Relaxed structures from a DFT study of N on O's site in amorphous In-Ga oxide (In:Ga = 1:2)

They can include metastable forms and reference structures, such as a clean host or a free molecule. Learned potentials proposed many of the starting structures, and made any amorphous part.

A periodic cell (Ga48In24NO107, charge +1), relaxed in r2SCAN:
180
Lattice="13.0655 0 0 0 13.0655 0 0 0 13.0655" pbc="T T T"
O 11.752 0.254 0.058
O 4.266 7.783 0.076
O 3.345 10.838 0.053
O 7.328 9.048 0.262
Ga 1.756 10.018 0.423
O 4.01 2.849 0.508
O 7.52 4.089 0.478
O 12.248 8.118 0.479
Ga 7.628 2.259 0.673
O 1.152 0.565 0.829
O 11.559 5.259 0.964
O 2.972 5.727 1.041
O 9.431 2.05 1.065
Ga 0.445 5.043 1.209
In 3.22 12.871 1.191
O 6.606 6.592 1.272
O 11.278 10.963 1.397
O 7.9 12.191 1.429
Ga 12.75 12.256 1.394
O 1.879 8.546 1.518
Ga 3.265 4.006 1.646
O 11.977 2.525 1.78
O 1.45 3.656 1.849
Ga 3.352 7.409 1.784
O 1.297 11.242 1.862
Ga 7.476 5.152 1.978
Ga 7.25 8.489 2.051
O 5.558 9.346 2.105
Ga 9.487 11.323 2.099
O 6.614 1.75 2.186
Ga 12.816 7.989 2.256
O 5.005 12.254 2.315
Ga 10.647 1.451 2.429
O 0.521 6.34 2.545
In 0.858 1.851 2.611
O 8.862 9.683 2.556
Ga 6.697 12.985 2.645
Ga 10.814 5.709 2.678
O 9.121 5.132 2.811
O 11.024 7.535 2.87
O 12.619 0.193 2.998
O 2.765 0.866 2.967
O 10.062 12.823 2.979
Ga 4.872 10.604 3.191
O 4.056 3.619 3.316
O 4.173 6.899 3.265
Ga 5.785 2.881 3.435
Ga 1.575 10.325 3.448
O 6.75 4.423 3.538
O 7.891 7.562 3.499
O 0.147 9.154 3.596
Ga 9.588 8.402 3.844
O 11.752 4.799 3.973
O 3.275 10.079 3.97
O 10.411 2.038 4.215
O 7.589 12.738 4.203
In 0.49 5.869 4.597
In 8.125 5.732 4.696
O 5.431 1.677 4.808
O 1.568 4.135 4.76
O 5.571 10.999 4.811
Ga 13.062 12.961 4.765
In 3.325 0.814 4.945
O 0.878 11.354 4.861
In 9.553 0.291 4.963
O 1.068 1.331 5.044
Ga 10.871 3.611 5.046
Ga 3.376 4.09 4.998
Ga 3.898 7.057 5.01
O 10.276 9.719 5.001
In 12.214 10.163 5.179
O 9.682 7.044 5.274
O 2.066 7.188 5.275
Ga 7.166 11.497 5.56
O 9.346 4.343 5.804
O 11.642 12.457 5.824
O 4.334 5.389 5.881
O 4.804 8.322 5.968
O 7.524 9.639 6.026
In 4.099 10.294 6.117
O 3.205 2.628 6.207
O 6.897 6.412 6.235
O 12.562 6.512 6.299
O 8.974 11.904 6.287
Ga 6.449 1.625 6.361
O 3.457 12.365 6.352
O 8.371 1.613 6.477
In 0.967 2.907 6.468
O 11.956 3.289 6.494
Ga 6.537 8.186 6.567
Ga 10.728 6.8 6.704
O 6.719 3.604 6.815
O 12.979 9.352 6.882
O 6.602 12.755 6.868
In 9.332 9.911 6.967
Ga 8.538 3.383 7.116
Ga 5.791 5.189 7.144
In 1.459 7.955 7.071
O 1.385 4.776 7.543
O 2.577 9.738 7.536
Ga 11.67 12.378 7.741
O 10.373 8.258 7.806
O 5.38 1.509 7.882
In 2.164 11.782 7.944
Ga 3.836 2.428 8.007
Ga 12.822 5.511 8.047
O 5.075 10.768 8.004
In 8.523 0.004 8.06
O 10.948 5.587 8.095
Ga 5.198 12.643 8.124
O 10.581 0.69 8.224
O 10.881 10.751 8.192
Ga 11.915 9.145 8.343
O 0.352 2.079 8.373
O 3.077 7.207 8.377
O 6.773 8.335 8.393
N 2.712 0.998 8.545
In 11.459 2.64 8.469
O 4.16 4.206 8.481
O 0.244 12.104 8.458
O 9.505 3.353 8.7
Ga 2.726 5.424 8.654
O 0.209 7.234 8.711
O 8.295 11.097 8.805
O 6.303 5.696 8.875
O 3.576 12.998 9.105
In 6.503 10.164 9.478
O 7.811 1.266 9.562
Ga 7.438 7.102 9.587
In 3.17 8.974 9.59
Ga 1.389 1.458 9.745
O 12.402 4.361 9.675
Ga 10.715 5.528 9.977
O 9.007 6.266 10.019
O 12.554 9.377 10.045
O 5.855 12.473 9.964
O 2.308 10.888 10.085
In 5.568 4.317 10.238
Ga 8.857 2.609 10.289
O 1.987 5.299 10.305
In 9.677 10.579 10.328
Ga 0.217 7.715 10.509
O 8.111 9.037 10.51
In 0.235 11.331 10.522
Ga 6.324 1.091 10.636
O 4.942 2.333 10.635
O 4.816 9.652 10.723
O 11.275 11.9 10.651
O 0.689 0.291 10.949
O 7.478 3.667 10.866
O 2.033 2.698 11.027
Ga 0.676 4.146 11.079
O 11.787 6.753 11.056
In 4.043 11.784 11.117
O 1.898 8.063 11.185
O 10.177 1.799 11.289
O 10.233 4.46 11.528
O 6.932 6.848 11.475
Ga 10.472 0.047 11.762
O 4.62 5.372 11.768
O 8.949 12.055 11.801
Ga 3.601 2.205 11.947
In 8.357 5.291 11.901
In 2.697 6.277 12.044
O 10.206 9.415 12.037
O 12.762 2.887 12.111
Ga 8.582 8.398 12.188
O 3.6 0.395 12.284
O 7.042 1.086 12.405
O 5.859 11.511 12.402
Ga 0.223 1.191 12.459
O 0.769 5.41 12.518
O 0.226 10.576 12.575
Ga 7.417 12.313 12.729
Ga 5.642 6.55 12.772
Ga 11.221 6.7 12.809
In 10.915 3.135 13.018
O 9.393 6.885 12.953
In 5.273 9.665 13.027
Ga 11.632 9.816 13.048

A periodic cell (Ga48In24NO107, charge +1), relaxed in HSE06:
180
Lattice="13.0655 0 0 0 13.0655 0 0 0 13.0655" pbc="T T T"
O 11.768 0.245 0.035
O 4.286 7.803 0.084
O 3.346 10.849 0.07
O 7.327 9.025 0.262
Ga 1.752 10.03 0.423
O 3.962 2.845 0.505
O 7.537 4.09 0.477
O 12.226 8.117 0.495
Ga 7.634 2.264 0.683
O 1.163 0.565 0.815
O 11.562 5.27 0.974
O 2.998 5.729 1.033
O 9.435 2.058 1.068
Ga 0.429 5.034 1.223
In 3.237 12.887 1.189
O 6.605 6.586 1.272
O 11.269 10.977 1.378
O 7.901 12.197 1.437
Ga 12.735 12.265 1.395
O 1.882 8.551 1.502
Ga 3.256 4.01 1.653
O 11.975 2.518 1.763
Ga 3.35 7.415 1.772
O 1.26 11.237 1.849
O 1.445 3.669 1.887
Ga 7.476 5.153 1.974
Ga 7.26 8.503 2.058
O 5.586 9.383 2.112
Ga 9.489 11.331 2.1
O 6.617 1.758 2.193
Ga 12.815 7.979 2.257
O 5.008 12.268 2.325
Ga 10.641 1.468 2.436
In 0.862 1.84 2.575
O 0.521 6.336 2.555
O 8.874 9.691 2.559
Ga 10.814 5.711 2.684
Ga 6.7 12.994 2.651
O 9.116 5.158 2.813
O 11.029 7.532 2.885
O 12.62 0.211 2.988
O 2.756 0.855 2.966
O 10.062 12.833 2.98
Ga 4.871 10.619 3.202
O 4.062 3.634 3.319
O 4.149 6.947 3.273
Ga 5.786 2.889 3.445
Ga 1.569 10.333 3.434
O 6.762 4.422 3.534
O 7.899 7.576 3.502
O 0.161 9.14 3.592
Ga 9.595 8.403 3.844
O 11.751 4.797 3.973
O 3.267 10.114 3.963
O 10.398 2.041 4.217
O 7.587 12.736 4.209
In 0.491 5.868 4.604
In 8.129 5.746 4.693
O 5.423 1.684 4.812
O 1.571 4.15 4.789
O 5.575 10.99 4.823
O 0.833 11.354 4.827
Ga 13.048 12.973 4.756
In 3.297 0.814 4.948
In 9.547 0.291 4.958
O 1.064 1.33 5.045
Ga 10.868 3.614 5.045
Ga 3.375 4.09 5.004
Ga 3.894 7.064 5.019
O 10.295 9.718 4.999
In 12.231 10.13 5.171
O 9.681 7.047 5.282
O 2.066 7.173 5.31
Ga 7.16 11.505 5.576
O 9.339 4.341 5.794
O 11.635 12.491 5.823
O 4.342 5.389 5.876
O 4.804 8.332 5.973
O 7.525 9.65 6.063
In 4.106 10.304 6.127
O 3.201 2.624 6.199
O 6.894 6.419 6.225
O 12.552 6.487 6.295
O 8.97 11.914 6.287
O 3.394 12.341 6.317
Ga 6.445 1.623 6.361
O 8.365 1.611 6.477
In 0.96 2.902 6.465
O 11.953 3.285 6.489
Ga 6.536 8.188 6.575
Ga 10.733 6.804 6.707
O 6.721 3.601 6.814
O 12.996 9.333 6.871
In 9.349 9.926 6.948
O 6.604 12.765 6.88
Ga 8.537 3.379 7.104
Ga 5.801 5.188 7.133
In 1.481 7.954 7.095
O 1.378 4.753 7.561
O 2.598 9.729 7.556
Ga 11.677 12.391 7.73
O 10.387 8.278 7.785
O 5.376 1.513 7.88
In 2.167 11.761 7.948
Ga 3.836 2.433 7.997
Ga 12.819 5.502 8.04
O 5.094 10.792 7.999
In 8.532 0.008 8.059
O 10.949 5.598 8.105
O 10.583 0.689 8.236
O 10.883 10.765 8.166
Ga 5.217 12.658 8.157
Ga 11.916 9.175 8.324
O 0.339 2.071 8.362
O 3.073 7.2 8.409
O 6.764 8.314 8.404
O 0.25 12.086 8.445
N 2.726 1.009 8.544
In 11.457 2.64 8.453
O 4.151 4.202 8.491
O 9.503 3.335 8.688
Ga 2.714 5.415 8.666
O 0.233 7.208 8.703
O 8.29 11.115 8.822
O 6.307 5.675 8.868
O 3.552 12.994 9.064
In 6.505 10.144 9.46
O 7.801 1.254 9.566
Ga 7.435 7.075 9.586
In 3.168 8.967 9.615
Ga 1.383 1.444 9.722
O 12.393 4.35 9.673
Ga 10.726 5.53 9.986
O 9.013 6.259 10.019
O 12.584 9.37 10.01
O 5.826 12.497 9.99
O 2.314 10.883 10.098
In 5.568 4.324 10.242
Ga 8.846 2.599 10.273
O 1.995 5.258 10.32
In 9.648 10.595 10.348
Ga 0.223 7.708 10.488
O 8.106 9.05 10.515
In 0.231 11.322 10.513
O 11.267 11.884 10.646
Ga 6.321 1.103 10.655
O 4.951 2.352 10.661
O 4.818 9.665 10.709
O 0.686 0.275 10.926
O 7.485 3.674 10.857
O 2.011 2.661 11.033
Ga 0.667 4.127 11.08
O 11.806 6.748 11.061
In 4.047 11.772 11.126
O 1.905 8.022 11.172
O 10.156 1.798 11.292
O 6.94 6.832 11.469
O 10.25 4.479 11.554
Ga 10.48 0.048 11.75
O 4.628 5.397 11.756
O 8.955 12.066 11.819
Ga 3.588 2.195 11.942
In 8.367 5.285 11.897
In 2.693 6.247 12.042
O 10.206 9.421 12.031
O 12.751 2.864 12.099
Ga 8.585 8.398 12.182
O 3.615 0.386 12.285
O 7.044 1.09 12.418
Ga 0.238 1.176 12.437
O 5.872 11.502 12.405
O 0.783 5.371 12.534
O 0.227 10.541 12.548
Ga 7.419 12.319 12.738
Ga 5.648 6.567 12.77
Ga 11.221 6.693 12.807
O 9.397 6.886 12.931
In 10.915 3.115 13.004
In 5.282 9.676 13.048
Ga 11.631 9.813 13.046

A periodic cell (Ga48In24O108), relaxed in r2SCAN:
180
Lattice="13.0655 0 0 0 13.0655 0 0 0 13.0655" pbc="T T T"
O 11.881 0.253 0.04
O 4.281 7.661 0.086
O 7.338 8.918 0.217
Ga 1.829 10.015 0.4
O 7.457 4.104 0.49
O 12.224 8.075 0.499
Ga 7.552 2.267 0.599
O 3.837 2.597 0.709
O 9.352 1.996 0.914
O 1.22 0.745 0.97
O 11.698 5.252 1.009
O 2.9 5.645 1.084
Ga 0.597 5.152 1.193
O 6.603 6.563 1.312
O 11.312 10.965 1.328
In 3.322 0.45 1.384
O 1.881 8.489 1.433
O 7.857 12.136 1.398
Ga 12.769 12.278 1.471
O 11.791 2.496 1.788
Ga 3.213 3.952 1.774
Ga 3.312 7.354 1.79
O 1.307 11.241 1.771
O 1.389 3.661 1.889
Ga 7.539 5.166 2.006
Ga 7.267 8.477 2.042
O 5.627 9.455 2.045
Ga 9.514 11.292 2.019
O 6.614 1.758 2.174
Ga 12.858 8.001 2.26
O 4.963 12.394 2.339
Ga 10.405 1.501 2.416
O 8.914 9.634 2.454
O 0.613 6.381 2.589
Ga 6.727 12.991 2.638
Ga 10.933 5.628 2.708
In 0.577 1.991 2.764
O 9.212 5.101 2.765
O 11.106 7.464 2.929
O 10.046 12.803 2.911
O 12.692 0.076 3.084
Ga 4.843 10.67 3.128
O 2.606 1.038 3.283
O 4.212 6.949 3.257
O 4.143 3.642 3.37
O 7.956 7.511 3.449
Ga 1.564 10.47 3.433
Ga 5.868 2.892 3.484
O 0.162 9.248 3.529
O 6.855 4.409 3.574
Ga 9.643 8.36 3.776
O 3.267 10.157 3.939
O 11.861 4.687 3.98
O 10.119 2.063 4.184
O 7.619 12.69 4.186
In 0.568 5.764 4.596
In 8.3 5.636 4.709
O 5.51 1.68 4.846
O 12.83 2.042 4.763
O 1.668 4.046 4.789
O 5.561 10.984 4.778
Ga 0.071 0.104 4.924
O 10.292 9.743 4.886
O 0.892 11.416 4.881
In 9.611 0.198 4.954
Ga 3.931 7.008 5.013
In 3.437 0.803 5.127
Ga 11.2 3.341 5.074
Ga 3.443 4.035 5.09
In 12.221 10.273 5.097
O 2.104 7.125 5.277
O 9.697 7.088 5.301
Ga 7.165 11.464 5.54
O 9.577 4.273 5.781
O 11.628 12.445 5.841
O 4.418 5.359 5.904
O 4.862 8.266 5.963
O 7.529 9.609 5.98
O 1.464 0.586 6.128
In 4.136 10.217 6.119
O 6.994 6.364 6.181
O 12.585 6.443 6.247
O 3.278 2.609 6.321
O 8.976 11.832 6.299
Ga 6.518 1.633 6.411
O 8.423 1.548 6.518
In 0.968 2.717 6.485
Ga 6.604 8.122 6.543
O 3.821 12.381 6.564
Ga 10.774 6.759 6.693
O 12.038 3.494 6.793
O 6.847 3.574 6.799
O 12.875 9.303 6.783
In 9.38 9.812 6.832
O 6.636 12.709 6.873
In 1.399 7.957 7.017
Ga 8.7 3.342 7.054
Ga 5.911 5.155 7.111
O 2.479 9.854 7.389
O 1.437 4.657 7.539
In 2.016 12.062 7.614
O 10.369 8.228 7.787
Ga 11.621 12.342 7.756
O 5.403 1.468 7.891
Ga 12.8 5.323 7.903
Ga 5.149 12.558 8.001
Ga 3.882 2.406 8.128
O 10.948 5.613 8.126
O 5.104 10.647 8.052
In 8.519 13.011 8.058
O 10.783 10.724 8.215
O 10.561 0.656 8.271
O 3.067 7.241 8.282
Ga 11.893 9.155 8.301
O 6.897 8.29 8.355
O 0.193 12.028 8.449
O 0.39 1.96 8.508
O 4.173 4.188 8.565
Ga 2.729 5.442 8.604
O 0.228 7.107 8.626
O 2.929 0.919 8.739
In 11.508 2.564 8.671
O 9.521 3.275 8.719
O 6.379 5.67 8.831
O 8.194 11.155 8.987
In 3.192 9.099 9.406
In 6.507 10.044 9.542
O 7.75 1.12 9.623
Ga 7.522 7.079 9.605
O 12.416 4.336 9.704
Ga 1.522 1.392 9.792
O 12.683 9.366 9.922
O 2.45 11.101 9.887
O 5.363 12.658 9.876
Ga 10.808 5.577 9.987
O 9.052 6.186 10.057
Ga 8.811 2.482 10.239
In 5.641 4.423 10.296
O 2.034 5.308 10.282
In 9.704 10.625 10.322
Ga 0.303 7.677 10.384
O 8.147 8.88 10.525
In 0.341 11.306 10.476
Ga 6.197 1.077 10.604
O 11.363 11.902 10.631
O 4.963 2.443 10.691
O 4.817 9.484 10.676
O 7.548 3.599 10.919
O 0.878 0.227 11.034
O 2.117 2.697 11.022
O 11.841 6.827 11.025
O 1.976 8.086 11.042
Ga 0.73 4.153 11.06
O 10.277 1.826 11.185
In 4.009 11.72 11.223
O 6.806 6.549 11.391
Ga 10.598 0.066 11.749
O 10.424 4.647 11.711
O 4.559 5.171 11.929
In 8.428 5.253 11.922
O 9.061 12.109 11.858
Ga 3.645 2.215 11.974
In 2.738 6.33 12.002
O 10.266 9.472 11.999
O 12.85 2.867 12.109
O 6.089 11.309 12.06
Ga 8.722 8.425 12.224
O 3.699 0.397 12.362
O 6.92 1.037 12.392
Ga 0.363 1.189 12.502
O 0.812 5.457 12.472
O 0.318 10.46 12.464
Ga 7.453 12.3 12.678
Ga 5.645 6.402 12.827
Ga 11.273 6.582 12.777
In 5.319 9.555 12.928
In 10.982 3.109 12.994
O 9.439 6.887 12.963
Ga 11.729 9.784 13.015
O 3.457 10.637 12.982

A periodic cell (Ga48In24NO107, net moment 1 μB), relaxed in r2SCAN:
180
Lattice="13.0655 0 0 0 13.0655 0 0 0 13.0655" pbc="T T T"
O 11.895 0.254 0.019
O 4.279 7.664 0.102
O 7.361 8.927 0.235
Ga 1.848 10.04 0.427
O 7.453 4.12 0.498
O 12.236 8.085 0.51
Ga 7.543 2.283 0.597
O 3.827 2.605 0.705
O 1.211 0.731 0.949
O 9.341 2.006 0.916
O 11.703 5.265 1.018
O 2.877 5.655 1.097
Ga 0.602 5.169 1.188
O 6.611 6.581 1.328
O 11.318 10.982 1.342
In 3.321 0.446 1.377
O 7.864 12.15 1.403
Ga 12.791 12.289 1.445
O 1.873 8.517 1.476
O 11.777 2.485 1.798
Ga 3.205 3.954 1.772
Ga 3.308 7.369 1.792
O 1.325 11.258 1.813
O 1.381 3.672 1.892
Ga 7.548 5.183 2.013
O 5.633 9.465 2.046
Ga 9.52 11.305 2.032
Ga 7.269 8.491 2.062
O 6.612 1.768 2.174
Ga 12.869 8.025 2.272
Ga 10.371 1.52 2.428
O 4.959 12.409 2.36
O 8.92 9.65 2.477
O 0.608 6.397 2.594
Ga 6.726 13.001 2.642
In 0.572 1.994 2.74
Ga 10.936 5.658 2.715
O 9.218 5.119 2.774
O 11.111 7.495 2.943
O 10.048 12.815 2.936
O 12.723 0.053 3.087
Ga 4.833 10.674 3.125
O 2.601 1.076 3.254
O 4.219 6.972 3.254
O 4.148 3.658 3.36
Ga 5.871 2.905 3.48
O 7.948 7.524 3.473
O 0.138 9.294 3.55
Ga 1.571 10.471 3.466
O 6.861 4.417 3.575
Ga 9.631 8.364 3.799
O 11.853 4.715 3.992
O 3.269 10.172 3.965
O 10.09 2.083 4.193
O 7.6 12.728 4.207
In 0.567 5.77 4.597
O 12.783 2.088 4.738
In 8.296 5.621 4.726
O 5.51 1.692 4.838
O 1.671 4.052 4.784
O 5.596 10.95 4.757
Ga 13.054 0.171 4.909
O 10.248 9.741 4.937
In 9.579 0.223 4.973
Ga 3.941 7.017 5.01
O 0.898 11.408 4.981
In 3.451 0.826 5.086
Ga 11.196 3.358 5.075
Ga 3.451 4.055 5.077
In 12.168 10.268 5.115
O 2.11 7.124 5.27
O 9.704 7.067 5.296
Ga 7.142 11.5 5.57
O 9.593 4.274 5.801
O 4.432 5.371 5.886
O 11.619 12.44 5.859
O 1.431 0.635 6.044
O 4.885 8.245 5.984
O 7.504 9.63 6.03
O 7.009 6.351 6.209
In 4.245 10.209 6.169
O 3.294 2.623 6.303
O 12.594 6.472 6.255
O 8.943 11.857 6.32
Ga 6.521 1.631 6.402
O 8.419 1.543 6.534
In 0.98 2.748 6.473
O 3.733 12.341 6.462
Ga 6.629 8.102 6.561
Ga 10.769 6.751 6.697
O 12.058 3.514 6.805
O 6.868 3.596 6.757
O 12.926 9.373 6.812
In 9.339 9.84 6.901
O 6.537 12.708 6.905
In 1.401 7.926 7.02
In 1.733 11.764 7.049
Ga 8.702 3.345 7.069
Ga 5.902 5.146 7.141
O 2.508 9.788 7.339
O 1.454 4.691 7.528
O 10.381 8.233 7.776
Ga 11.623 12.345 7.811
O 5.484 1.557 7.922
Ga 12.803 5.319 7.909
Ga 4.936 12.663 8.035
Ga 3.938 2.48 8.105
O 10.955 5.619 8.136
O 5.029 10.715 8.123
In 8.461 13.017 8.074
O 10.8 10.717 8.223
O 10.555 0.661 8.277
O 3.071 7.251 8.308
Ga 11.904 9.139 8.306
O 6.891 8.308 8.376
O 0.252 12.041 8.403
O 0.449 1.96 8.486
O 4.248 4.267 8.506
Ga 2.748 5.453 8.607
O 0.227 7.112 8.638
N 3.098 0.857 8.707
In 11.543 2.548 8.676
O 9.542 3.269 8.724
O 6.436 5.674 8.847
O 8.214 11.127 8.965
In 3.204 9.074 9.46
In 6.493 10.076 9.544
Ga 7.537 7.102 9.626
O 7.769 1.106 9.669
Ga 1.587 1.282 9.725
O 12.433 4.322 9.699
O 12.671 9.354 9.939
O 5.319 12.711 9.909
Ga 10.812 5.564 9.999
O 9.067 6.202 10.078
O 2.445 10.938 10.089
Ga 8.835 2.482 10.246
In 5.675 4.455 10.32
O 2.093 5.23 10.288
In 9.714 10.617 10.332
Ga 0.298 7.669 10.404
O 8.162 8.888 10.539
In 0.379 11.279 10.459
Ga 6.193 1.109 10.616
O 11.384 11.9 10.59
O 4.963 2.483 10.699
O 4.863 9.429 10.708
O 7.567 3.591 10.935
O 0.858 0.202 10.996
O 2.087 2.613 11.03
Ga 0.751 4.107 11.049
O 11.842 6.815 11.037
O 1.969 8.032 11.071
O 10.303 1.82 11.181
In 4.015 11.706 11.262
O 6.812 6.545 11.407
Ga 10.626 0.057 11.726
O 10.424 4.626 11.709
In 8.441 5.256 11.934
O 9.079 12.113 11.853
Ga 3.638 2.219 11.971
O 4.575 5.169 11.958
In 2.744 6.294 12.008
O 10.281 9.479 12.018
O 6.119 11.303 12.041
O 12.851 2.863 12.118
Ga 8.738 8.43 12.239
O 3.703 0.401 12.369
O 6.913 1.043 12.404
Ga 0.388 1.185 12.457
O 0.818 5.429 12.458
O 0.328 10.491 12.502
Ga 7.469 12.311 12.675
Ga 5.652 6.413 12.848
Ga 11.284 6.593 12.791
In 5.344 9.549 12.93
In 10.988 3.093 12.994
O 9.451 6.888 12.976
Ga 11.743 9.797 13.034
O 3.496 10.652 13.062

A periodic cell (Ga48In24NO107, net moment 1 μB), relaxed in HSE06:
180
Lattice="13.0655 0 0 0 13.0655 0 0 0 13.0655" pbc="T T T"
O 11.908 0.236 0.007
O 4.294 7.68 0.106
O 7.358 8.921 0.236
Ga 1.835 10.029 0.416
O 7.48 4.116 0.492
O 12.229 8.104 0.519
Ga 7.548 2.282 0.608
O 3.805 2.607 0.699
O 1.22 0.74 0.943
O 9.34 2.009 0.937
O 11.694 5.284 1.011
O 2.922 5.653 1.091
Ga 0.571 5.149 1.199
O 6.613 6.576 1.328
O 11.302 10.993 1.326
In 3.329 0.471 1.388
O 7.867 12.167 1.415
Ga 12.778 12.285 1.441
O 1.866 8.507 1.465
O 11.777 2.476 1.777
Ga 3.203 3.957 1.777
Ga 3.314 7.369 1.781
O 1.296 11.243 1.796
O 1.382 3.683 1.921
Ga 7.552 5.181 2.003
Ga 9.517 11.315 2.035
Ga 7.278 8.508 2.067
O 5.655 9.494 2.056
O 6.607 1.776 2.18
Ga 12.895 8.026 2.267
Ga 10.377 1.522 2.433
O 4.96 12.42 2.377
O 8.925 9.661 2.479
O 0.608 6.389 2.595
Ga 6.724 13.01 2.649
In 0.57 1.984 2.717
Ga 10.937 5.669 2.713
O 9.216 5.151 2.775
O 11.125 7.501 2.937
O 10.047 12.819 2.945
O 12.729 0.053 3.076
Ga 4.841 10.685 3.14
O 2.609 1.075 3.257
O 4.193 7.014 3.268
O 4.15 3.67 3.366
Ga 5.872 2.916 3.488
O 7.959 7.543 3.474
O 0.155 9.292 3.547
Ga 1.572 10.485 3.454
O 6.877 4.416 3.567
Ga 9.647 8.365 3.786
O 11.853 4.725 3.986
O 3.266 10.206 3.957
O 10.108 2.072 4.2
O 7.593 12.725 4.213
In 0.568 5.781 4.601
O 12.803 2.093 4.711
In 8.305 5.638 4.718
O 5.508 1.708 4.847
O 1.675 4.083 4.813
O 5.598 10.936 4.779
Ga 13.048 0.179 4.899
O 10.279 9.742 4.918
In 9.566 0.223 4.971
Ga 3.939 7.027 5.023
O 0.892 11.411 4.973
In 3.444 0.834 5.091
Ga 11.195 3.367 5.062
Ga 3.453 4.064 5.084
In 12.195 10.253 5.112
O 2.112 7.118 5.306
O 9.722 7.065 5.29
Ga 7.136 11.508 5.587
O 9.579 4.27 5.787
O 4.443 5.375 5.889
O 11.623 12.443 5.851
O 1.425 0.635 6.034
O 4.887 8.255 5.994
O 7.516 9.638 6.06
O 7.019 6.361 6.202
In 4.246 10.216 6.188
O 3.284 2.624 6.293
O 12.597 6.455 6.258
O 8.943 11.863 6.321
Ga 6.519 1.634 6.409
O 8.416 1.544 6.534
In 0.973 2.751 6.457
O 3.726 12.355 6.462
Ga 6.631 8.108 6.562
Ga 10.783 6.749 6.696
O 12.05 3.495 6.78
O 6.87 3.597 6.779
O 12.93 9.355 6.806
In 9.373 9.844 6.853
O 6.546 12.725 6.91
In 1.422 7.941 7.042
In 1.731 11.771 7.032
Ga 8.704 3.343 7.062
Ga 5.921 5.157 7.136
O 2.513 9.805 7.345
O 1.45 4.669 7.552
O 10.397 8.246 7.747
Ga 11.623 12.344 7.795
O 5.463 1.557 7.912
Ga 12.815 5.328 7.919
Ga 4.942 12.673 8.04
Ga 3.923 2.484 8.091
O 10.97 5.622 8.142
O 5.058 10.741 8.101
In 8.467 13.022 8.079
O 10.789 10.722 8.206
O 10.561 0.655 8.28
O 3.063 7.255 8.346
Ga 11.899 9.166 8.295
O 6.881 8.289 8.38
O 0.249 12.013 8.385
O 0.433 1.947 8.462
O 4.228 4.258 8.521
In 11.541 2.552 8.637
Ga 2.735 5.449 8.627
O 0.259 7.09 8.639
N 3.085 0.868 8.707
O 9.548 3.252 8.715
O 6.417 5.671 8.855
O 8.198 11.165 9.005
In 3.19 9.051 9.52
In 6.495 10.062 9.504
Ga 7.536 7.09 9.628
O 7.758 1.121 9.657
Ga 1.563 1.281 9.712
O 12.43 4.304 9.696
O 12.685 9.338 9.917
O 5.303 12.72 9.92
Ga 10.811 5.541 10.006
O 9.072 6.198 10.064
O 2.441 10.911 10.125
Ga 8.833 2.486 10.245
In 5.66 4.431 10.304
O 2.094 5.202 10.306
In 9.684 10.616 10.348
Ga 0.294 7.655 10.398
O 8.163 8.902 10.527
In 0.374 11.269 10.452
Ga 6.194 1.106 10.62
O 11.37 11.865 10.598
O 4.962 2.476 10.726
O 4.877 9.458 10.696
O 7.557 3.604 10.908
O 0.837 0.193 10.976
O 2.069 2.585 11.037
Ga 0.74 4.091 11.056
O 11.858 6.779 11.052
O 1.961 7.991 11.083
O 10.265 1.786 11.205
In 4.02 11.699 11.273
O 6.857 6.591 11.425
Ga 10.624 0.033 11.727
O 10.389 4.567 11.678
O 4.606 5.216 11.92
In 8.44 5.248 11.915
O 9.078 12.094 11.881
Ga 3.623 2.193 11.97
In 2.746 6.263 12.018
O 10.273 9.459 12.01
O 12.836 2.841 12.111
O 6.09 11.33 12.1
Ga 8.717 8.415 12.222
O 3.693 0.386 12.389
O 6.931 1.05 12.403
Ga 0.395 1.171 12.448
O 0.841 5.389 12.48
O 0.318 10.469 12.484
Ga 7.467 12.317 12.689
Ga 5.669 6.445 12.836
Ga 11.285 6.63 12.805
O 9.454 6.879 12.946
In 5.345 9.565 12.949
In 10.971 3.058 12.97
Ga 11.726 9.806 13.024
O 3.483 10.625 13.048
